Relaxed structures: P6/mmm YB2(10-11) on P63/mmc Ti3AlC2(0001)

5 cells of YB2(10-11) on 10 of Ti3AlC2(0001), with [2-1-1-3] along [1-100]; the film is strained by +4.8% and −1.7% in the plane and −0.6% along its normal. The learned potential PET-MAD placed the film on the substrate, for up to three pairs of terminations. DFT then relaxed up to 6 Å on each side of the interface, with the rest of the substrate held and the rest of the film rigid, and the same atoms of each slab alone.

The interface (20 Al, 60 B, 40 C, 60 Ti and 30 Y atoms), relaxed in r2SCAN+rVV10:
210
Lattice="0 5.3121 0 -15.3347 0 0 0 0 44.8" pbc="T T F"
Al -13.798 2.655 7.035
Al -10.731 2.655 7.035
Al -7.664 2.655 7.035
Al -4.597 2.655 7.035
Al -1.53 2.655 7.035
Al -15.331 5.311 7.035
Al -12.264 5.311 7.035
Al -9.197 5.311 7.035
Al -6.13 5.311 7.035
Al -3.063 5.311 7.035
Ti -12.269 1.77 9.274
Ti -9.202 1.77 9.274
Ti -6.135 1.77 9.274
Ti -3.068 1.77 9.274
Ti -0.001 1.77 9.274
Ti -13.803 4.426 9.274
Ti -10.736 4.426 9.274
Ti -7.669 4.426 9.274
Ti -4.602 4.426 9.274
Ti -1.535 4.426 9.274
C -13.802 0.884 10.362
C -10.735 0.884 10.362
C -7.668 0.884 10.362
C -4.601 0.884 10.362
C -1.534 0.884 10.362
C -12.269 3.54 10.362
C -9.202 3.54 10.362
C -6.135 3.54 10.362
C -3.068 3.54 10.362
C -0.001 3.54 10.362
Ti -12.27 0 11.643
Ti -9.203 0 11.643
Ti -6.136 0 11.643
Ti -3.069 0 11.643
Ti -0.002 0 11.643
Ti -13.803 2.656 11.643
Ti -10.736 2.656 11.643
Ti -7.669 2.656 11.643
Ti -4.602 2.656 11.643
Ti -1.535 2.656 11.643
C -12.268 1.771 12.931
C -9.201 1.771 12.931
C -6.134 1.771 12.931
C -3.067 1.771 12.931
C 0 1.771 12.931
C -13.801 4.427 12.931
C -10.734 4.427 12.931
C -7.667 4.427 12.931
C -4.6 4.427 12.931
C -1.534 4.427 12.931
Ti -13.801 0.885 14.01
Ti -10.734 0.885 14.01
Ti -7.667 0.885 14.01
Ti -4.6 0.885 14.01
Ti -1.534 0.885 14.01
Ti -12.268 3.541 14.01
Ti -9.201 3.541 14.01
Ti -6.134 3.541 14.01
Ti -3.067 3.541 14.01
Ti 0 3.541 14.01
Al -12.268 0 16.29
Al -9.201 0 16.29
Al -6.134 0 16.29
Al -3.067 0 16.29
Al 0 0 16.29
Al -13.801 2.656 16.29
Al -10.734 2.656 16.29
Al -7.667 2.656 16.29
Al -4.6 2.656 16.29
Al -1.534 2.656 16.29
Ti -13.801 0.885 18.571
Ti -10.734 0.885 18.571
Ti -7.667 0.885 18.571
Ti -4.6 0.885 18.571
Ti -1.534 0.885 18.571
Ti -12.268 3.541 18.571
Ti -9.201 3.541 18.571
Ti -6.134 3.541 18.571
Ti -3.067 3.541 18.571
Ti 0 3.541 18.571
C -12.269 1.771 19.649
C -6.137 1.771 19.647
C -3.067 1.774 19.635
C 0 1.775 19.635
C -13.802 4.431 19.648
C -10.732 4.426 19.647
C -7.666 4.426 19.642
C -4.604 4.427 19.64
C -1.534 4.433 19.64
C -9.199 1.773 19.655
Ti -9.197 0 20.943
Ti -6.121 0.009 20.936
Ti -3.072 0.015 20.93
Ti -0.002 0.01 20.934
Ti -4.605 2.647 20.928
Ti -13.802 2.662 20.947
Ti -10.732 2.657 20.946
Ti -1.543 2.671 20.919
Ti -12.272 5.309 20.928
Ti -7.672 2.65 20.952
C -10.736 0.874 22.193
C -7.67 0.886 22.224
C -4.593 0.869 22.22
C -1.541 0.913 22.218
C -12.27 3.519 22.233
C -6.124 3.535 22.216
C -3.071 3.548 22.175
C -0.018 3.563 22.192
C -13.829 0.915 22.25
C -9.178 3.551 22.284
Ti -12.25 1.703 23.297
Ti -6.107 1.773 23.347
Ti -3.108 1.821 23.293
Ti -0.1 1.836 23.271
Ti -13.786 4.448 23.311
Ti -4.54 4.371 23.288
Ti -1.536 4.434 23.303
Ti -10.761 4.453 23.285
Ti -7.589 4.468 23.261
Ti -9.221 1.746 23.384
B -4.561 2.551 25.141
B -12.305 0.1 25.157
B -10.613 0.482 25.213
B -15.302 4.195 25.201
B -7.614 1.583 25.269
B -1.371 3.181 25.251
B -3.067 3.349 25.301
B -13.63 4.348 25.545
B -6.197 2.5 25.61
B -9.22 1.326 25.73
Y -2.205 0.724 26.047
Y -8.464 4.106 26.049
Y -5.359 5.22 26.044
Y -14.411 1.761 26.076
Y -11.442 2.98 26.055
B -3.739 0.187 28.057
Y -10.69 0.511 28.117
B -0.649 1.158 28.081
Y -7.627 1.605 28.109
B -12.924 2.257 28.09
Y -4.54 2.664 28.075
B -9.87 3.359 28.068
Y -1.444 3.621 28.089
B -6.822 4.456 28.076
Y -13.756 4.692 28.192
B -5.428 0.13 28.695
B -2.357 1.158 28.696
B -14.622 2.187 28.724
B -11.557 3.281 28.721
B -8.492 4.362 28.706
B -8.856 0.144 30.174
B -5.788 1.208 30.174
B -2.72 2.266 30.167
B -14.997 3.315 30.184
B -11.91 4.384 30.185
Y -0.491 0.629 30.543
Y -12.759 1.692 30.543
Y -9.692 2.754 30.543
Y -6.625 3.816 30.543
Y -3.558 4.879 30.543
B -10.546 0.112 30.916
B -7.479 1.175 30.916
B -4.412 2.237 30.916
B -1.345 3.3 30.916
B -13.613 4.362 30.916
B -13.98 0.181 32.454
B -10.913 1.243 32.454
B -7.846 2.306 32.454
B -4.779 3.368 32.454
B -1.712 4.431 32.454
Y -5.634 0.726 32.825
Y -2.567 1.788 32.825
Y -14.835 2.85 32.825
Y -11.768 3.913 32.825
Y -8.701 4.975 32.825
B -0.346 0.176 33.185
B -12.614 1.239 33.185
B -9.547 2.301 33.185
B -6.48 3.364 33.185
B -3.413 4.426 33.185
B -3.801 0.282 34.715
B -0.734 1.344 34.715
B -13.002 2.407 34.715
B -9.935 3.469 34.715
B -6.868 4.532 34.715
Y -10.795 0.899 35.175
Y -7.728 1.961 35.175
Y -4.661 3.024 35.175
Y -1.594 4.086 35.175
Y -13.862 5.149 35.175
B -5.475 0.17 35.329
B -2.408 1.233 35.329
B -14.676 2.295 35.329
B -11.609 3.357 35.329
B -8.542 4.42 35.329
Y -3.895 0.523 37.438
Y -0.828 1.585 37.438
Y -13.096 2.648 37.438
Y -10.029 3.71 37.438
Y -6.962 4.773 37.438
B -12.284 0.144 37.697
B -9.217 1.207 37.697
B -6.15 2.269 37.697
B -3.083 3.332 37.697
B -0.017 4.394 37.697
B -10.857 0.987 37.803
B -7.791 2.049 37.803
B -4.723 3.112 37.803
B -1.657 4.174 37.803
B -13.924 5.237 37.803

The strained slab of P6/mmm YB2(10-11) alone (60 B and 30 Y atoms), relaxed in r2SCAN+rVV10:
90
Lattice="0 5.3121 0 -15.3347 0 0 0 0 25.6" pbc="T T F"
B -10.663 0.488 6.645
B -7.596 1.55 6.645
B -4.529 2.613 6.644
B -1.463 3.675 6.644
B -13.73 4.738 6.645
B -12.285 0.209 6.796
B -9.218 1.272 6.796
B -6.151 2.334 6.796
B -3.084 3.396 6.796
B -0.017 4.459 6.796
Y -2.276 0.927 7.101
Y -14.544 1.99 7.101
Y -11.477 3.052 7.101
Y -8.41 4.114 7.101
Y -5.343 5.177 7.101
B -3.78 0.243 9.155
B -0.713 1.306 9.155
B -12.981 2.368 9.155
B -9.914 3.431 9.155
B -6.847 4.493 9.155
Y -10.728 0.566 9.293
Y -7.661 1.628 9.293
Y -4.594 2.69 9.293
Y -1.528 3.753 9.293
Y -13.795 4.815 9.293
B -5.464 0.157 9.803
B -2.397 1.22 9.803
B -14.665 2.282 9.803
B -11.598 3.345 9.803
B -8.531 4.407 9.803
B -8.896 0.198 11.297
B -5.829 1.26 11.297
B -2.762 2.323 11.297
B -15.03 3.385 11.297
B -11.963 4.447 11.297
Y -0.537 0.697 11.657
Y -12.805 1.76 11.657
Y -9.738 2.822 11.657
Y -6.671 3.885 11.657
Y -3.604 4.947 11.657
B -10.591 0.18 12.03
B -7.524 1.243 12.03
B -4.457 2.305 12.03
B -1.39 3.368 12.03
B -13.658 4.43 12.03
B -14.025 0.249 13.568
B -10.958 1.312 13.568
B -7.891 2.374 13.568
B -4.824 3.437 13.568
B -1.757 4.499 13.568
Y -5.679 0.794 13.939
Y -2.612 1.856 13.939
Y -14.88 2.919 13.939
Y -11.813 3.981 13.939
Y -8.746 5.043 13.939
B -0.392 0.245 14.298
B -12.659 1.307 14.298
B -9.593 2.37 14.298
B -6.526 3.432 14.298
B -3.459 4.494 14.298
B -3.846 0.35 15.829
B -0.779 1.413 15.829
B -13.047 2.475 15.829
B -9.98 3.538 15.829
B -6.913 4.6 15.829
Y -10.84 0.967 16.289
Y -7.773 2.03 16.289
Y -4.706 3.092 16.289
Y -1.639 4.154 16.289
Y -13.907 5.217 16.289
B -5.52 0.238 16.443
B -2.453 1.301 16.443
B -14.721 2.363 16.443
B -11.654 3.426 16.443
B -8.587 4.488 16.443
Y -3.941 0.591 18.552
Y -0.874 1.654 18.552
Y -13.142 2.716 18.552
Y -10.075 3.779 18.552
Y -7.008 4.841 18.552
B -12.33 0.213 18.81
B -9.263 1.275 18.81
B -6.196 2.337 18.81
B -3.129 3.4 18.81
B -0.062 4.462 18.81
B -10.903 1.055 18.917
B -7.836 2.118 18.917
B -4.769 3.18 18.917
B -1.702 4.242 18.917
B -13.97 5.305 18.917

The interface (20 Al, 60 B, 40 C, 60 Ti and 30 Y atoms), relaxed in r2SCAN+rVV10:
210
Lattice="0 5.3121 0 -15.3347 0 0 0 0 44.8" pbc="T T F"
Ti -13.803 0.886 7.276
Ti -10.736 0.886 7.276
Ti -7.669 0.886 7.276
Ti -4.602 0.886 7.276
Ti -1.535 0.886 7.276
Ti -12.269 3.542 7.276
Ti -9.202 3.542 7.276
Ti -6.135 3.542 7.276
Ti -3.068 3.542 7.276
Ti -0.001 3.542 7.276
C -12.268 1.771 8.315
C -9.201 1.771 8.315
C -6.134 1.771 8.315
C -3.067 1.771 8.315
C 0 1.771 8.315
C -13.801 4.427 8.315
C -10.734 4.427 8.315
C -7.668 4.427 8.315
C -4.601 4.427 8.315
C -1.534 4.427 8.315
Ti -12.27 0.001 9.634
Ti -9.203 0.001 9.634
Ti -6.136 0.001 9.634
Ti -3.069 0.001 9.634
Ti -0.002 0.001 9.634
Ti -13.803 2.657 9.634
Ti -10.736 2.657 9.634
Ti -7.669 2.657 9.634
Ti -4.602 2.657 9.634
Ti -1.535 2.657 9.634
C -13.8 0.886 10.911
C -10.733 0.886 10.911
C -7.666 0.886 10.911
C -4.599 0.886 10.911
C -1.532 0.886 10.911
C -12.267 3.542 10.911
C -9.2 3.542 10.911
C -6.133 3.542 10.911
C -3.066 3.542 10.911
C 0.001 3.542 10.911
Ti -12.268 1.771 11.984
Ti -9.201 1.771 11.984
Ti -6.134 1.771 11.984
Ti -3.067 1.771 11.984
Ti 0 1.771 11.984
Ti -13.801 4.427 11.984
Ti -10.734 4.427 11.984
Ti -7.667 4.427 11.984
Ti -4.6 4.427 11.984
Ti -1.534 4.427 11.984
Al -12.268 0 14.265
Al -9.201 0 14.265
Al -6.134 0 14.265
Al -3.067 0 14.265
Al 0 0 14.265
Al -13.801 2.656 14.265
Al -10.734 2.656 14.265
Al -7.667 2.656 14.265
Al -4.6 2.656 14.265
Al -1.534 2.656 14.265
Ti -12.268 1.771 16.545
Ti -9.201 1.771 16.545
Ti -6.134 1.771 16.545
Ti -3.067 1.771 16.545
Ti 0 1.771 16.545
Ti -13.801 4.427 16.545
Ti -10.734 4.427 16.545
Ti -7.667 4.427 16.545
Ti -4.6 4.427 16.545
Ti -1.534 4.427 16.545
C -13.801 0.885 17.623
C -10.734 0.885 17.623
C -7.667 0.885 17.623
C -4.6 0.885 17.623
C -1.534 0.885 17.623
C -12.268 3.541 17.623
C -9.201 3.541 17.623
C -6.134 3.541 17.623
C -3.067 3.541 17.623
C 0 3.541 17.623
Ti -12.264 0.002 18.913
Ti -9.204 0.016 18.923
Ti -6.135 0.003 18.908
Ti -13.795 2.635 18.898
Ti -1.539 2.643 18.902
Ti -10.73 2.666 18.925
Ti -7.672 2.67 18.925
Ti -4.599 2.673 18.906
Ti -3.071 5.304 18.906
Ti -0.002 5.291 18.897
C -0.009 1.708 20.176
C -12.282 1.762 20.22
C -6.152 1.789 20.195
C -3.053 1.784 20.191
C -13.802 4.405 20.163
C -4.593 4.439 20.197
C -1.539 4.394 20.197
C -10.729 4.457 20.216
C -7.645 4.452 20.188
C -9.213 1.798 20.27
Ti -4.599 0.943 21.209
Ti -15.319 3.467 21.213
Ti -13.831 0.827 21.286
Ti -1.54 0.838 21.252
Ti -10.777 0.913 21.33
Ti -7.664 0.882 21.289
Ti -12.292 3.547 21.255
Ti -6.101 3.542 21.298
Ti -3.049 3.542 21.314
Ti -9.177 3.618 21.291
Al -13.741 2.559 23.422
Al -10.689 3.163 23.421
Al -0.088 4.836 23.399
Al -4.605 4.933 23.408
Al -1.173 2.381 23.48
Al -7.477 4.331 23.467
Al -6.525 1.645 23.82
Al -3.797 2.398 23.811
Al -12.659 4.985 23.776
Al -9.684 0.377 23.871
B -7.904 0.209 25.416
B -4.854 1.24 25.427
B -14.078 3.59 25.419
B -10.994 4.503 25.427
B -1.785 2.412 25.547
Y -2.553 4.968 25.543
Y -11.83 1.811 25.733
Y -8.764 2.822 25.688
Y -14.87 0.864 25.789
Y -5.699 3.837 25.812
B -9.614 0.237 26.134
B -6.564 1.283 26.121
B -3.472 2.351 26.146
B -12.695 4.564 26.144
B -0.435 3.508 26.172
B -13.04 0.352 27.636
B -9.983 1.384 27.621
B -6.931 2.414 27.637
B -3.85 3.494 27.625
B -0.795 4.596 27.624
Y -4.697 0.806 27.984
Y -1.638 1.887 28.019
Y -13.899 2.996 27.986
Y -10.837 4.026 27.987
Y -7.768 5.066 27.998
B -2.492 4.58 28.343
B -14.756 0.361 28.382
B -11.683 1.404 28.369
B -8.624 2.441 28.355
B -5.558 3.508 28.383
B -2.863 0.383 29.905
B -15.111 1.452 29.916
B -12.049 2.513 29.91
B -8.988 3.567 29.908
B -5.921 4.627 29.916
Y -9.839 0.918 30.274
Y -6.773 1.98 30.274
Y -3.706 3.043 30.274
Y -0.639 4.105 30.274
Y -12.906 5.168 30.274
B -4.559 0.401 30.647
B -1.492 1.464 30.647
B -13.76 2.526 30.647
B -10.693 3.588 30.647
B -7.626 4.651 30.647
B -7.993 0.47 32.185
B -4.926 1.532 32.185
B -1.859 2.595 32.185
B -14.127 3.657 32.185
B -11.06 4.72 32.185
Y -14.982 1.014 32.556
Y -11.915 2.077 32.556
Y -8.848 3.139 32.556
Y -5.781 4.202 32.556
Y -2.714 5.264 32.556
B -9.694 0.465 32.916
B -6.627 1.528 32.916
B -3.561 2.59 32.916
B -0.494 3.653 32.916
B -12.761 4.715 32.916
B -13.149 0.571 34.446
B -10.082 1.633 34.446
B -7.015 2.696 34.446
B -3.948 3.758 34.446
B -0.881 4.821 34.446
Y -7.875 0.125 34.906
Y -4.808 1.188 34.906
Y -1.741 2.25 34.906
Y -14.009 3.313 34.906
Y -10.942 4.375 34.906
B -14.823 0.459 35.06
B -11.756 1.522 35.06
B -8.689 2.584 35.06
B -5.622 3.646 35.06
B -2.555 4.709 35.06
Y -13.243 0.812 37.169
Y -10.176 1.874 37.169
Y -7.11 2.937 37.169
Y -4.043 3.999 37.169
Y -0.976 5.062 37.169
B -6.298 0.433 37.427
B -3.231 1.496 37.427
B -0.164 2.558 37.427
B -12.432 3.62 37.427
B -9.365 4.683 37.427
B -7.938 0.213 37.534
B -4.871 1.276 37.534
B -1.804 2.338 37.534
B -14.072 3.401 37.534
B -11.005 4.463 37.534
